Relaxed structures from a DFT study of a Si dangling bond (backed by two N and one O) near the interface of Si4O5N2 on Si(001)

They can include metastable forms and reference structures, such as a clean host or a free molecule. Learned potentials proposed many of the starting structures, and made any amorphous part.

A reaction's end (ClH6N22O54Si154, net moment 1 μB), relaxed in r2SCAN:
237
Lattice="11.5491 0 0 0 11.5491 0 -0.5436 -0.5228 28.8671" pbc="T T T"
O 10.914 7.312 0.134
O 0.396 11.328 0.319
O 3.308 11.299 0.34
Si 10.302 11.393 0.537
Si 2.212 3.54 0.642
Si 9.309 3.826 0.566
O 5.14 6.012 0.589
Si 4.558 7.521 0.659
Si 4.95 11.229 0.652
Si 5.204 3.274 0.815
Si 9.479 7.432 0.998
Si 2.263 7.577 1.035
Si 1.849 11.334 1.135
Si 9.566 1.778 1.82
O 5.552 8.055 1.837
Si 5.471 5.224 2.032
Si 1.794 5.505 2.02
Si 9.552 9.556 1.978
Si 5.489 1.452 2.134
Si 1.845 1.818 2.23
Si 9.385 5.501 2.224
Si 5.532 9.64 2.304
Si 1.818 9.41 2.399
Si 7.585 1.714 3.265
Si 11.36 1.853 3.413
Si 11.405 5.542 3.428
Si 7.392 5.597 3.409
Si 7.615 9.636 3.401
Si 3.65 5.547 3.504
Si 11.337 9.441 3.528
Si 3.701 1.716 3.63
Si 3.689 9.55 3.755
Si 7.497 3.644 4.731
Si 7.497 7.595 4.708
Si 7.582 -0.073 4.818
Si 11.355 7.481 4.816
Si 11.362 11.442 4.784
Si 3.699 3.677 4.916
Si 11.379 3.693 4.863
Si 3.696 7.495 4.879
Si 3.642 11.441 5.053
Si 9.406 7.522 6.138
Si 9.476 -0.109 6.191
Si 1.746 3.677 6.238
Si 5.644 3.668 6.214
Si 9.412 3.695 6.162
Si 1.733 7.523 6.189
Si 5.638 7.546 6.186
Si 5.658 11.423 6.221
Si 1.666 11.431 6.252
Si 9.416 5.622 7.542
Si 1.705 9.47 7.53
Si 5.614 9.477 7.547
Si 9.443 9.474 7.504
Si 1.721 1.776 7.612
Si 5.624 1.764 7.592
Si 9.451 1.789 7.57
Si 1.742 5.621 7.581
Si 5.646 5.62 7.554
Si 3.676 1.753 8.918
Si 7.534 1.759 8.942
Si 3.695 5.632 8.916
Si 7.531 5.628 8.949
Si 11.35 5.629 8.926
Si 3.644 9.496 8.864
Si 7.536 9.489 8.902
Si 11.354 9.485 8.898
Si 11.361 1.779 8.957
Si 3.655 7.6 10.248
Si -0.179 -0.162 10.307
Si 3.654 -0.168 10.277
Si 7.52 -0.161 10.314
Si -0.18 3.696 10.293
Si 3.68 3.677 10.258
Si 7.518 3.681 10.274
Si -0.178 7.588 10.267
Si 7.529 7.586 10.274
Si 9.432 3.648 11.615
Si 1.766 3.662 11.633
Si 5.592 3.688 11.624
Si 1.742 7.567 11.648
Si 9.459 7.614 11.622
Si 5.579 7.671 11.599
Si 1.758 -0.167 11.681
Si 5.56 -0.157 11.653
Si 9.451 -0.152 11.676
Si 9.473 5.622 12.833
Si 5.532 5.706 12.831
Si 5.557 1.76 13.008
Si 1.752 5.595 12.953
Si 1.74 1.759 13.055
Si 9.437 1.763 13.05
Si 1.795 9.469 13.076
Si 5.608 9.532 13.105
Si 9.444 9.501 13.071
Si 7.506 5.788 14.028
Si -0.22 5.453 14.235
Si 3.694 5.687 14.294
Si -0.192 1.714 14.435
Si 7.472 1.73 14.374
Si 3.67 1.815 14.428
Si -0.16 9.432 14.399
Si 3.705 9.467 14.522
Si 7.549 9.636 14.507
Si 7.318 3.87 15.266
Si -0.136 7.374 15.522
Si 7.513 7.56 15.579
Si 3.614 3.819 15.723
Si -0.192 -0.225 15.816
Si 3.727 -0.095 15.815
Si -0.272 3.628 15.814
Si 3.727 7.482 15.866
Si 7.615 -0.007 16.052
Si 9.059 3.875 16.724
Si 5.62 4.454 16.79
Si 9.468 7.099 16.759
Si 5.771 6.806 16.945
Si 1.676 6.893 16.919
Si 1.741 0.194 17.029
H 1.719 1.69 17.017
Si 1.701 4.381 17.025
Si 5.574 -0.038 17.303
N 9.258 5.443 17.397
Si 9.671 -0.019 17.484
O 8.301 2.76 17.741
O 1.364 7.865 18.217
O 5.35 10.128 18.223
O 6.049 3.96 18.335
N 5.639 1.355 18.403
N 9.736 7.652 18.4
O 10.238 1.138 18.544
O 1.997 3.668 18.48
O 6.268 6.978 18.507
O 9.449 10.257 18.47
Si 6.903 2.597 18.578
Si 9.666 6.023 18.931
Si 1.835 -0.027 19.37
O 11.106 5.479 19.43
Si 9.362 8.949 19.418
N 3.546 -0.087 19.64
O 3.402 8.688 19.567
Si 4.418 9.958 19.568
Si 1.792 8.407 19.674
Si 4.53 1.343 19.773
Si 7.118 7.062 19.889
Si 10.857 1.344 20.049
N 1.04 1.519 19.981
Si 1.942 3.076 19.989
N 7.78 8.663 20.02
N 1.166 10.016 20.043
O 7.439 2.297 20.066
N 8.467 5.923 20.123
N 3.5 2.561 20.538
O 1.329 7.152 20.674
O 7.565 -0.313 20.807
O 1.361 4.385 20.846
Si 0.429 5.744 20.776
O 10.354 9.04 20.753
O 5.401 9.714 20.829
O 10.599 0.012 20.921
O 10.151 2.511 20.937
H 6.125 6.833 20.94
Si 7.007 9.741 21.082
Si 7.052 1.181 21.201
Si -0.118 10.202 21.178
N 5.378 1.18 21.296
Si 9.016 5.653 21.727
N 10.754 5.895 22.014
Si 3.919 1.644 22.089
O 8.633 4.169 22.246
Si 9.223 2.67 22.289
O 7.954 1.667 22.442
H 1.056 1.975 22.459
O 8.1 6.693 22.567
O 7.316 9.269 22.614
O 0.535 10.38 22.663
Cl 1.392 2.874 23.32
Si 7.231 7.815 23.329
O 5.64 7.432 23.375
O 10.072 2.382 23.614
O 4.207 1.939 23.679
H 1.668 5.71 23.705
Si 10.954 6.248 23.701
O 10.689 7.844 23.964
Si 1.01 10.874 24.163
O 2.512 -0.047 24.308
H 7.092 4.367 24.319
N 0.883 5.662 24.347
O 3.218 8.045 24.362
O 9.7 5.563 24.483
O 0.002 0.48 24.669
Si 4.713 7.493 24.702
Si 3.626 0.998 24.909
N 7.832 7.736 24.932
Si 10.459 1.628 24.981
N 0.889 9.447 25.108
N 7.134 4.933 25.156
Si 8.398 6.077 25.315
Si 10.89 8.756 25.297
O 4.618 5.992 25.351
O 4.883 0.16 25.483
O 9.788 9.913 25.474
Si 2.209 8.491 25.583
O 9.187 0.91 25.679
N 5.375 8.59 25.846
O 10.987 2.761 25.991
Si 1.369 5.593 26.01
O 3.06 1.941 26.102
Si 7.056 8.807 26.056
N 7.269 10.524 26.053
Si 5.752 5.119 26.153
O 1.918 7.083 26.349
Si 8.889 10.994 26.291
O 2.479 4.462 26.376
O 10.904 7.843 26.627
O 2.975 9.431 26.64
Si 5.933 -0.118 26.693
N 5.112 3.653 26.781
N 8.865 6.129 26.946
Si 3.412 3.276 26.989
N 0.011 5.238 27
Si 4.449 9.095 27.19
O 6.484 1.275 27.309
Si -0.383 3.598 27.349
O 6.292 6.011 27.41
Si 10.455 6.489 27.404
O 7.456 8.352 27.57
Si 6.09 2.738 27.922
N 5.12 10.504 27.928
O 9.204 10.97 27.883
Si 7.624 6.765 27.954
O 0.739 2.809 28.189
O 4.336 7.875 28.223
O 9.919 3.604 28.347
O 7.455 3.423 28.456
H 1.188 7.316 28.558
N 3.202 2.974 28.71

A reaction's end (ClH6N22O54Si154, net moment 1 μB), relaxed in r2SCAN:
237
Lattice="11.5491 0 0 0 11.5491 0 -0.5436 -0.5228 28.8671" pbc="T T T"
O 10.929 7.264 0.154
O 0.408 11.317 0.336
O 3.322 11.292 0.367
Si 10.312 11.392 0.507
Si 2.211 3.525 0.626
Si 9.313 3.818 0.558
O 5.159 5.985 0.611
Si 4.582 7.495 0.67
Si 4.965 11.205 0.659
Si 5.197 3.248 0.804
Si 9.486 7.41 0.987
Si 2.279 7.558 1.013
Si 1.859 11.323 1.142
Si 9.57 1.768 1.817
O 5.549 8.029 1.874
Si 5.475 5.191 2.046
Si 1.798 5.493 2.018
Si 9.551 9.543 1.958
Si 5.497 1.436 2.144
Si 1.846 1.813 2.239
Si 9.387 5.488 2.228
Si 5.532 9.617 2.326
Si 1.821 9.383 2.394
Si 7.592 1.703 3.266
Si 11.359 1.844 3.411
Si 11.409 5.532 3.423
Si 7.398 5.577 3.416
Si 7.624 9.625 3.4
Si 3.647 5.528 3.505
Si 11.333 9.436 3.512
Si 3.705 1.703 3.631
Si 3.679 9.534 3.763
Si 7.5 3.631 4.74
Si 7.499 7.584 4.708
Si 7.585 -0.085 4.82
Si 11.356 7.476 4.811
Si 11.362 11.43 4.785
Si 3.696 3.663 4.924
Si 11.379 3.686 4.865
Si 3.694 7.477 4.885
Si 3.639 11.427 5.059
Si 9.407 7.517 6.135
Si 1.743 3.669 6.24
Si 5.643 3.659 6.216
Si 9.415 3.688 6.165
Si 1.729 7.518 6.189
Si 5.639 7.54 6.185
Si 5.658 11.415 6.221
Si 9.475 11.433 6.194
Si 1.662 11.425 6.256
Si 9.417 5.618 7.54
Si 1.706 9.463 7.535
Si 5.612 9.471 7.548
Si 9.442 9.468 7.506
Si 1.717 1.771 7.617
Si 5.62 1.757 7.594
Si 9.451 1.784 7.572
Si 1.737 5.615 7.58
Si 5.641 5.614 7.553
Si 3.672 1.75 8.921
Si 7.531 1.756 8.94
Si 3.69 5.632 8.914
Si 7.528 5.628 8.944
Si 11.347 5.629 8.926
Si 3.644 9.494 8.868
Si 7.533 9.487 8.902
Si 11.351 9.483 8.9
Si 11.357 1.776 8.96
Si 3.651 7.596 10.249
Si -0.181 -0.163 10.309
Si 3.649 -0.167 10.282
Si 7.515 -0.161 10.312
Si -0.182 3.696 10.292
Si 3.671 3.678 10.256
Si 7.512 3.683 10.268
Si -0.18 7.587 10.268
Si 7.523 7.583 10.27
Si 1.76 3.666 11.637
Si 5.587 3.692 11.62
Si 9.425 3.652 11.61
Si 9.451 7.618 11.62
Si 5.576 7.671 11.601
Si 1.752 -0.163 11.687
Si 5.557 -0.153 11.655
Si 9.445 -0.149 11.674
Si 1.738 7.572 11.652
Si 9.465 5.626 12.827
Si 5.519 5.705 12.831
Si 5.55 1.771 13.006
Si 9.431 1.769 13.043
Si 1.744 5.601 12.955
Si 1.734 1.764 13.059
Si 1.792 9.473 13.08
Si 5.602 9.535 13.101
Si 9.434 9.505 13.066
Si 7.498 5.792 14.029
Si -0.232 5.458 14.238
Si 3.684 5.692 14.303
Si -0.204 1.722 14.439
Si 7.468 1.741 14.374
Si 3.665 1.823 14.435
Si -0.172 9.441 14.397
Si 3.704 9.478 14.525
Si 7.54 9.651 14.507
Si 7.304 3.878 15.27
Si -0.147 7.382 15.518
Si 7.497 7.571 15.567
Si 3.603 3.827 15.732
Si -0.201 -0.219 15.81
Si 3.727 -0.086 15.817
Si -0.282 3.639 15.816
Si 3.718 7.492 15.867
Si 7.602 0.012 16.051
Si 9.044 3.889 16.739
Si 5.612 4.466 16.803
Si 9.45 7.118 16.759
Si 1.661 6.908 16.926
Si 1.735 0.194 17.017
H 1.709 1.691 16.966
Si 1.688 4.387 17.049
Si 5.764 6.823 16.953
Si 5.568 -0.008 17.328
N 9.247 5.463 17.388
Si 9.661 -0.002 17.488
O 8.286 2.781 17.747
O 1.345 7.905 18.195
O 5.373 10.135 18.208
O 6.049 3.982 18.337
N 5.639 1.377 18.413
N 9.701 7.68 18.387
O 10.217 1.149 18.534
O 1.968 3.669 18.482
O 6.275 7.01 18.5
O 9.42 10.271 18.455
Si 6.893 2.611 18.607
Si 9.65 6.053 18.93
Si 1.838 0.002 19.359
O 11.099 5.536 19.408
Si 9.346 8.976 19.424
O 3.397 8.71 19.52
Si 4.414 9.982 19.546
N 3.553 -0.068 19.564
Si 1.787 8.442 19.659
Si 4.52 1.369 19.813
N 1.024 1.522 19.907
Si 7.11 7.094 19.898
Si 10.86 1.354 20.044
Si 1.915 3.081 20.02
N 7.769 8.695 20.036
N 1.167 10.046 20.031
O 7.429 2.325 20.089
N 8.455 5.949 20.118
N 3.469 2.566 20.514
O 1.316 7.197 20.652
O 10.359 9.058 20.738
O 7.522 -0.272 20.835
O 1.348 4.437 20.804
Si 0.428 5.782 20.763
O 5.38 9.723 20.817
O 10.592 0.023 20.916
O 10.138 2.53 20.898
H 6.105 6.854 20.933
Si 6.981 9.779 21.095
Si 6.995 1.228 21.245
Si -0.111 10.224 21.177
N 5.331 1.245 21.33
Si 9.014 5.664 21.721
H 3.022 0.437 22.021
N 10.748 5.901 22
Si 3.759 1.698 22.135
O 8.631 4.18 22.225
Si 9.239 2.683 22.267
O 7.966 1.689 22.455
O 8.099 6.716 22.548
O 7.288 9.284 22.625
O 0.533 10.361 22.669
Cl 1.78 2.653 22.986
Si 7.23 7.823 23.325
O 5.649 7.414 23.385
O 10.136 2.426 23.575
O 4.32 1.803 23.699
Si 10.98 6.167 23.696
H 1.219 4.669 23.763
O 10.798 7.749 24.059
Si 1.029 10.882 24.157
H 7.084 4.36 24.325
N 0.875 5.476 24.293
O 2.543 -0.12 24.378
O 9.663 5.532 24.436
O 3.249 8.083 24.361
O 0.034 0.495 24.664
Si 4.721 7.491 24.706
Si 3.66 0.949 24.912
Si 10.494 1.644 24.932
N 7.849 7.734 24.926
N 0.899 9.466 25.128
N 7.126 4.932 25.159
Si 8.402 6.067 25.299
Si 10.927 8.742 25.337
O 4.613 6.002 25.386
O 4.883 0.096 25.549
O 9.803 9.893 25.45
O 9.211 0.91 25.619
Si 2.212 8.488 25.561
Si 1.365 5.53 25.94
N 5.4 8.579 25.858
O 10.999 2.765 25.976
O 3.092 1.898 26.117
Si 7.082 8.8 26.055
N 7.299 10.517 26.07
Si 5.752 5.117 26.158
O 1.834 7.054 26.232
Si 8.922 11.001 26.248
O 2.483 4.434 26.383
Si 5.958 -0.145 26.72
O 10.9 7.889 26.713
O 2.973 9.346 26.697
N 5.119 3.645 26.791
N 8.889 6.12 26.931
Si 3.42 3.245 26.966
N 0.03 5.231 27.01
Si 4.471 9.062 27.2
O 6.501 1.254 27.343
Si -0.384 3.595 27.334
O 6.309 5.99 27.426
Si 10.478 6.484 27.408
O 7.481 8.34 27.572
O 9.254 11.003 27.849
Si 6.091 2.725 27.918
Si 7.646 6.75 27.936
N 5.146 10.466 27.96
O 0.718 2.791 28.199
O 4.392 7.846 28.25
O 9.91 3.587 28.332
O 7.441 3.418 28.483
H 1.22 7.296 28.528
N 3.2 2.954 28.708

A reaction's end (ClH6N22O54Si154, net moment 1 μB), relaxed in r2SCAN:
237
Lattice="11.5491 0 0 0 11.5491 0 -0.5436 -0.5228 28.8671" pbc="T T T"
O 10.911 7.315 0.136
O 0.399 11.354 0.322
O 3.31 11.34 0.359
Si 10.302 11.42 0.496
Si 2.191 3.56 0.644
Si 9.297 3.844 0.569
O 5.135 6.027 0.605
Si 4.955 11.261 0.635
Si 4.567 7.542 0.665
Si 5.184 3.28 0.82
Si 9.476 7.453 0.99
Si 2.267 7.598 1.027
Si 1.847 11.36 1.137
Si 9.56 1.792 1.818
O 5.543 8.071 1.864
Si 5.467 5.233 2.04
Si 1.793 5.529 2.029
Si 9.553 9.581 1.964
Si 5.487 1.466 2.15
Si 1.834 1.841 2.246
Si 9.387 5.524 2.226
Si 5.534 9.665 2.301
Si 1.819 9.427 2.398
Si 7.586 1.728 3.271
Si 11.349 1.866 3.419
Si 7.394 5.608 3.412
Si 11.405 5.562 3.431
Si 7.619 9.657 3.396
Si 3.648 5.561 3.511
Si 11.334 9.467 3.521
Si 3.696 1.73 3.638
Si 3.688 9.575 3.754
Si 7.499 3.66 4.74
Si 7.499 7.614 4.707
Si 7.583 -0.06 4.827
Si 11.357 7.505 4.817
Si 11.361 11.456 4.797
Si 3.697 3.692 4.926
Si 11.376 3.711 4.87
Si 3.699 7.516 4.881
Si 3.642 11.455 5.067
Si 9.406 7.542 6.138
Si 5.66 -0.111 6.232
Si 9.473 -0.094 6.204
Si 1.744 3.69 6.244
Si 5.645 3.681 6.22
Si 9.413 3.71 6.17
Si 1.736 7.544 6.189
Si 5.641 7.564 6.187
Si 1.666 -0.103 6.266
Si 9.42 5.642 7.543
Si 1.711 9.481 7.544
Si 9.444 9.487 7.515
Si 1.724 1.793 7.626
Si 5.627 1.781 7.605
Si 9.453 1.806 7.581
Si 1.745 5.638 7.581
Si 5.647 5.637 7.555
Si 5.618 9.491 7.557
Si 3.68 1.767 8.934
Si 3.698 5.647 8.918
Si 7.534 5.646 8.948
Si 11.354 5.649 8.925
Si 3.651 9.506 8.878
Si 7.538 9.502 8.915
Si 11.356 9.497 8.907
Si 7.537 1.775 8.956
Si 11.363 1.794 8.967
Si 3.658 -0.156 10.292
Si -0.172 -0.149 10.314
Si 7.524 -0.147 10.325
Si -0.172 3.718 10.293
Si 3.684 3.697 10.268
Si 7.523 3.706 10.28
Si -0.171 7.599 10.275
Si 3.662 7.605 10.259
Si 7.532 7.594 10.282
Si 1.767 3.683 11.642
Si 5.601 3.711 11.636
Si 9.442 3.674 11.618
Si 9.464 7.623 11.631
Si 5.586 7.673 11.616
Si 1.76 -0.158 11.697
Si 5.565 -0.149 11.668
Si 9.46 -0.143 11.684
Si 1.749 7.577 11.66
Si 9.488 5.638 12.854
Si 5.53 5.717 12.866
Si 5.561 1.781 13.009
Si 9.455 1.784 13.038
Si 1.757 5.61 12.971
Si 1.744 1.777 13.056
Si 1.806 9.473 13.09
Si 5.613 9.533 13.114
Si 9.451 9.507 13.077
Si 7.521 5.804 14.061
Si -0.207 5.467 14.275
Si 3.684 5.711 14.335
Si -0.187 1.726 14.445
Si 7.494 1.74 14.358
Si 3.671 1.846 14.432
Si -0.155 9.421 14.411
Si 3.715 9.474 14.541
Si 7.557 9.641 14.516
Si 7.307 3.866 15.265
Si -0.111 7.379 15.574
Si 7.529 7.577 15.612
Si -0.172 -0.228 15.796
Si 3.743 -0.067 15.794
Si -0.253 3.632 15.841
Si 3.6 3.835 15.757
Si 3.707 7.502 15.913
Si 7.646 0.015 16.03
Si 9.051 3.848 16.729
Si 5.623 4.47 16.804
Si 9.486 7.077 16.809
Si 1.759 0.188 17.006
H 1.719 1.688 16.985
Si 5.762 6.829 16.957
Si 1.666 6.944 17.049
Si 1.701 4.406 17.11
Si 5.607 0.026 17.267
N 9.214 5.418 17.383
Si 9.697 -0.079 17.479
O 8.296 2.757 17.758
O 5.466 10.169 18.123
O 6.066 3.989 18.343
O 1.342 7.89 18.316
N 5.649 1.387 18.402
O 9.501 10.159 18.413
O 10.211 1.092 18.524
O 6.255 6.985 18.512
N 9.784 7.557 18.457
Si 6.902 2.617 18.609
O 1.992 3.683 18.555
Si 9.619 5.921 18.957
O 3.448 8.721 19.136
Si 1.842 -0.095 19.331
Si 9.423 8.893 19.438
Si 4.456 9.937 19.411
N 3.578 -0.106 19.529
O 10.96 5.179 19.461
Si 4.534 1.309 19.77
N 1.029 1.44 19.912
Si 7.104 7.062 19.898
Si 1.943 8.334 19.85
Si 10.855 1.293 20.029
Si 1.898 2.972 20.025
N 7.824 8.637 20.007
N 1.157 10.01 19.998
O 7.409 2.312 20.104
N 8.398 5.874 20.131
O 1.25 6.842 20.467
N 3.468 2.487 20.566
O 5.425 9.684 20.685
O 7.563 -0.322 20.779
Si 0.351 5.544 20.758
O 10.386 9.01 20.776
O 10.566 -0.03 20.892
O 10.131 2.473 20.885
H 6.099 6.883 20.947
O 1.227 4.148 20.98
Si 7.006 9.725 21.025
Si 7.049 1.159 21.218
Si -0.086 10.197 21.159
N 5.37 1.136 21.318
Si 8.964 5.601 21.734
Cl 2.818 8.497 21.82
N 10.696 5.821 22.012
H 2.916 0.459 22.074
Si 3.877 1.565 22.057
O 8.591 4.112 22.245
Si 9.247 2.636 22.258
O 7.993 1.61 22.45
O 8.06 6.65 22.585
O 7.265 9.243 22.572
O 0.479 10.423 22.679
Si 7.2 7.804 23.315
O 5.619 7.408 23.411
O 3.956 2.01 23.63
O 10.179 2.406 23.55
H 1.602 5.41 23.657
Si 10.941 6.187 23.682
O 10.72 7.788 23.978
Si 1.008 10.873 24.157
H 7.058 4.392 24.333
N 0.851 5.537 24.327
O 2.519 -0.09 24.383
O 9.675 5.547 24.494
O 3.219 8.043 24.473
O 0.073 0.537 24.684
Si 4.707 7.495 24.741
Si 3.578 1.028 24.907
Si 10.495 1.652 24.936
N 7.823 7.751 24.923
N 0.87 9.456 25.121
N 7.117 4.941 25.18
Si 8.383 6.089 25.312
Si 10.88 8.748 25.279
O 4.912 0.273 25.444
O 4.605 6.005 25.412
O 9.777 9.918 25.423
O 9.203 0.926 25.603
Si 2.172 8.496 25.627
N 5.377 8.621 25.858
O 10.989 2.778 25.976
Si 1.336 5.571 25.985
Si 7.059 8.832 26.044
N 7.271 10.554 26.039
O 3.029 1.956 26.121
Si 5.745 5.131 26.184
Si 8.901 11.02 26.235
O 1.821 7.076 26.343
O 2.466 4.48 26.411
O 10.856 7.88 26.645
Si 5.936 -0.077 26.663
O 2.937 9.407 26.718
N 5.098 3.661 26.804
N 8.848 6.142 26.949
Si 3.395 3.289 26.998
N -0.018 5.245 26.999
Si 4.445 9.117 27.193
O 6.504 1.295 27.322
Si -0.409 3.608 27.336
O 6.285 6.02 27.447
Si 10.439 6.505 27.397
O 7.46 8.38 27.564
O 9.236 11.013 27.834
Si 6.076 2.746 27.933
N 5.103 10.551 27.904
Si 7.618 6.793 27.95
O 0.706 2.831 28.207
O 9.879 3.587 28.32
O 4.382 7.908 28.253
O 7.416 3.451 28.506
H 1.183 7.334 28.554
N 3.183 2.981 28.726

A reaction's end (ClH6N22O54Si154, net moment 1 μB), relaxed in r2SCAN:
237
Lattice="11.5491 0 0 0 11.5491 0 -0.5436 -0.5228 28.8671" pbc="T T T"
O 10.905 7.308 0.17
O 0.376 11.346 0.289
O 3.283 11.316 0.315
Si 10.28 11.415 0.489
Si 9.291 3.835 0.6
O 5.13 6.014 0.598
Si 4.926 11.239 0.617
Si 2.188 3.554 0.655
Si 4.552 7.524 0.651
Si 5.198 3.277 0.85
Si 9.46 7.45 1.01
Si 2.255 7.581 1.031
Si 1.825 11.345 1.112
Si 9.549 1.778 1.82
O 5.553 8.071 1.817
Si 5.46 5.236 2.047
Si 1.774 5.517 2.026
Si 9.536 9.582 1.96
Si 5.473 1.439 2.138
Si 1.821 1.82 2.227
Si 9.356 5.521 2.24
Si 5.519 9.658 2.279
Si 1.801 9.423 2.38
Si 7.57 1.714 3.265
Si 11.342 1.852 3.414
Si 7.372 5.611 3.427
Si 11.386 5.555 3.431
Si 7.6 9.653 3.387
Si 3.632 5.554 3.507
Si 11.322 9.456 3.513
Si 3.681 1.716 3.627
Si 3.676 9.562 3.734
Si 7.483 3.647 4.732
Si 7.483 7.615 4.707
Si 7.571 -0.069 4.82
Si 11.342 7.498 4.81
Si 11.352 11.445 4.786
Si 3.687 3.679 4.912
Si 11.365 3.698 4.859
Si 3.685 7.51 4.87
Si 3.631 11.441 5.05
Si 9.395 7.534 6.134
Si 9.466 -0.107 6.193
Si 1.735 3.68 6.233
Si 5.632 3.669 6.213
Si 9.402 3.698 6.161
Si 1.723 7.534 6.182
Si 5.626 7.558 6.183
Si 5.647 11.425 6.22
Si 1.658 11.432 6.253
Si 5.64 5.627 7.546
Si 9.408 5.63 7.534
Si 1.7 9.473 7.533
Si 9.436 9.478 7.509
Si 1.716 1.779 7.61
Si 5.618 1.766 7.591
Si 9.444 1.793 7.569
Si 1.736 5.628 7.571
Si 5.607 9.482 7.551
Si 3.673 1.755 8.917
Si 7.528 1.761 8.942
Si 3.691 5.636 8.908
Si 7.525 5.633 8.943
Si 11.345 5.636 8.916
Si 3.64 9.497 8.867
Si 7.53 9.491 8.907
Si 11.35 9.486 8.9
Si 11.357 1.781 8.954
Si 3.656 7.598 10.248
Si -0.179 -0.16 10.306
Si 3.656 -0.166 10.278
Si 7.519 -0.158 10.317
Si -0.181 3.703 10.283
Si 3.682 3.682 10.252
Si 7.516 3.687 10.27
Si -0.178 7.588 10.266
Si 7.527 7.584 10.276
Si 1.766 3.669 11.62
Si 5.593 3.695 11.623
Si 9.434 3.651 11.608
Si 1.745 7.563 11.647
Si 9.46 7.608 11.623
Si 5.578 7.665 11.604
Si 1.761 -0.167 11.679
Si 5.561 -0.157 11.659
Si 9.453 -0.153 11.677
Si 9.48 5.617 12.837
Si 5.533 5.704 12.847
Si 1.741 1.768 13.037
Si 5.562 1.767 13.007
Si 9.445 1.767 13.044
Si 1.758 5.592 12.955
Si 1.805 9.466 13.071
Si 5.614 9.527 13.107
Si 9.449 9.496 13.068
Si 7.515 5.784 14.035
Si -0.21 5.438 14.239
Si 3.691 5.688 14.312
Si -0.179 1.715 14.427
Si 7.484 1.734 14.367
Si 3.664 1.837 14.412
Si -0.149 9.421 14.389
Si 3.712 9.466 14.524
Si 7.558 9.626 14.508
Si 7.331 3.867 15.276
Si -0.117 7.363 15.514
Si 7.536 7.551 15.591
Si 3.613 3.818 15.745
Si -0.173 -0.232 15.794
Si 3.727 -0.072 15.782
Si -0.254 3.614 15.827
Si 3.733 7.485 15.885
Si 7.634 -0.006 16.038
Si 9.077 3.856 16.73
Si 5.63 4.445 16.799
Si 9.501 7.074 16.764
Si 5.786 6.8 16.947
Si 1.678 6.888 16.937
Si 1.754 0.181 17.019
H 1.724 1.679 17.044
Si 1.708 4.375 17.071
Si 5.578 -0.018 17.255
N 9.303 5.419 17.405
Si 9.698 -0.035 17.462
O 8.31 2.749 17.75
O 5.316 10.109 18.091
O 1.328 7.845 18.235
O 6.054 3.943 18.344
N 5.664 1.332 18.421
N 9.81 7.62 18.398
O 9.515 10.229 18.44
O 10.258 1.137 18.506
O 6.301 6.968 18.503
Si 6.918 2.587 18.591
O 1.995 3.704 18.555
Si 9.726 5.995 18.939
Si 1.852 -0.059 19.357
Si 9.432 8.926 19.399
O 11.154 5.43 19.462
O 3.409 8.664 19.467
Si 4.435 9.922 19.464
N 3.574 -0.113 19.612
Si 1.806 8.38 19.682
Si 4.559 1.301 19.787
Si 7.169 7.055 19.873
Si 10.875 1.328 20.015
N 1.057 1.481 19.954
Si 1.929 3.034 20.036
N 7.855 8.645 19.99
O 7.45 2.295 20.084
N 8.511 5.912 20.117
N 1.187 9.998 20.062
N 3.497 2.51 20.575
O 5.497 9.684 20.641
O 1.378 7.099 20.679
O 7.607 -0.32 20.812
Si 0.462 5.702 20.821
O 10.395 9.014 20.754
O 10.578 -0.011 20.853
O 10.178 2.508 20.893
H 6.176 6.843 20.928
O 1.347 4.294 20.981
Si 7.059 9.721 21.028
Si 7.101 1.169 21.22
Si -0.115 10.21 21.179
N 5.416 1.175 21.331
Si 9.031 5.642 21.729
N 10.768 5.87 22.036
Si 3.948 1.649 22.084
H 3.353 11.081 22.14
O 8.645 4.151 22.221
Si 9.284 2.673 22.264
O 8.031 1.647 22.447
Cl 3.407 9.793 22.503
O 8.099 6.676 22.557
O 7.274 9.231 22.571
O 0.426 10.45 22.694
Si 7.205 7.787 23.31
O 5.623 7.372 23.38
O 10.19 2.446 23.572
O 3.975 2.072 23.659
H 1.393 4.888 23.724
Si 10.966 6.167 23.73
O 10.773 7.754 24.066
Si 0.952 10.919 24.185
N 0.864 5.482 24.349
O 2.401 0.092 24.392
H 7.087 4.36 24.355
O 3.184 7.911 24.41
O 9.657 5.532 24.468
O -0.038 0.524 24.721
Si 4.702 7.438 24.715
Si 3.551 1.087 24.94
N 7.818 7.734 24.914
Si 10.425 1.674 24.972
N 0.87 9.478 25.109
N 7.137 4.918 25.196
Si 8.39 6.078 25.324
Si 10.883 8.766 25.336
O 4.859 0.272 25.44
O 4.627 5.957 25.393
O 9.762 9.924 25.428
O 9.118 0.938 25.593
Si 2.17 8.478 25.561
N 5.357 8.582 25.821
O 10.909 2.792 26.021
Si 1.34 5.567 26.009
Si 7.037 8.815 26.028
N 7.233 10.539 26.012
O 3.018 2.009 26.149
Si 5.764 5.106 26.198
Si 8.858 11.02 26.232
O 1.758 7.099 26.31
O 2.491 4.518 26.452
O 2.954 9.404 26.616
Si 5.898 -0.096 26.654
O 10.85 7.93 26.718
N 5.11 3.651 26.825
N -0.016 5.26 27.022
N 8.864 6.159 26.952
Si 3.408 3.318 27.05
Si 4.431 9.085 27.163
O 6.467 1.268 27.318
Si -0.414 3.625 27.376
O 6.296 6.015 27.445
Si 10.448 6.525 27.433
O 7.436 8.377 27.549
O 9.196 11.018 27.826
N 5.081 10.514 27.88
Si 6.082 2.725 27.952
Si 7.623 6.797 27.957
O 0.739 2.837 28.18
O 4.319 7.868 28.203
O 9.921 3.629 28.41
O 7.454 3.408 28.466
H 1.19 7.308 28.547
N 3.194 2.989 28.756
